Relaxed crystal structures

HoIrGe2 (Immm), relaxed in r2SCAN:
{"group": "Immm", "cell": {"a": 4.236, "b": 8.821, "c": 16.046}, "sites": [["Ho", "4g", 0, 0.2397, 0], ["Ho", "4i", 0, 0, 0.2053], ["Ir", "8l", 0, 0.2489, 0.355], ["Ge", "4i", 0, 0, 0.4228], ["Ge", "4j", 0.5, 0, 0.0765], ["Ge", "8l", 0, 0.3468, 0.2017]]}

Ir2ZnGe (Fm-3m), relaxed in r2SCAN:
{"group": "Fm-3m", "cell": {"a": 6.043}, "sites": [["Zn", "4a", 0, 0, 0], ["Ge", "4b", 0.5, 0.5, 0.5], ["Ir", "8c", 0.25, 0.25, 0.25]]}

Ir4Zn3Ge (Im-3m), relaxed in r2SCAN:
{"group": "Im-3m", "cell": {"a": 6.016}, "sites": [["Ge", "2a", 0, 0, 0], ["Zn", "6b", 0, 0.5, 0.5], ["Ir", "8c", 0.25, 0.25, 0.25]]}

Mg3Ir4Ge (Im-3m), relaxed in r2SCAN:
{"group": "Im-3m", "cell": {"a": 6.109}, "sites": [["Ge", "2a", 0, 0, 0], ["Mg", "6b", 0, 0.5, 0.5], ["Ir", "8c", 0.25, 0.25, 0.25]]}

Ir3Zn2Ge (P-3m1), relaxed in r2SCAN:
{"group": "P-3m1", "cell": {"a": 4.253, "c": 5.225}, "sites": [["Ge", "1a", 0, 0, 0], ["Zn", "2d", "1/3", "2/3", 0.6482], ["Ir", "1b", 0, 0, 0.5], ["Ir", "2d", "1/3", "2/3", 0.1525]]}

Ir3Zn2Ge (P4/nmm), relaxed in r2SCAN:
{"group": "P4/nmm", "origin": 1, "cell": {"a": 4.26, "c": 9.018}, "sites": [["Ir", "2a", 0, 0, 0], ["Ir", "4f", 0, 0, 0.3288], ["Ge", "2c", 0, 0.5, 0.1707], ["Zn", "2c", 0, 0.5, 0.8299], ["Zn", "2c", 0, 0.5, 0.5046]]}

Ir3Zn2Ge (P-62m), relaxed in r2SCAN:
{"group": "P-62m", "cell": {"a": 4.93, "c": 4.022}, "sites": [["Ge", "1a", 0, 0, 0], ["Zn", "2c", "1/3", "2/3", 0], ["Ir", "3g", 0.3252, 0, 0.5]]}
